Relaxed crystal structures

NO3Cl (P21/m), relaxed in r2SCAN+D4:
{"group": "P2_1/m", "cell": {"a": 5.764, "b": 5.526, "c": 5.956, "beta": 117.97}, "sites": [["Cl", "2e", 0.7583, 0.25, 0.4341], ["N", "2e", 0.2484, 0.25, 0.108], ["O", "2e", 0.4504, 0.25, 0.3889], ["O", "2e", 0.3288, 0.25, 0.9582], ["O", "2e", 0.0347, 0.25, 0.0923]]}

(CNCl)4(CCl4) (P-4), relaxed in r2SCAN+D4:
{"group": "P-4", "cell": {"a": 8.261, "c": 5.671}, "sites": [["C", "1a", 0, 0, 0], ["Cl", "4h", 0.1745, -0.015, 0.8193], ["Cl", "4h", 0.4961, 0.2215, 0.1492], ["C", "4h", 0.497, 0.2202, 0.4334], ["N", "4h", 0.4979, 0.2182, 0.6377]]}
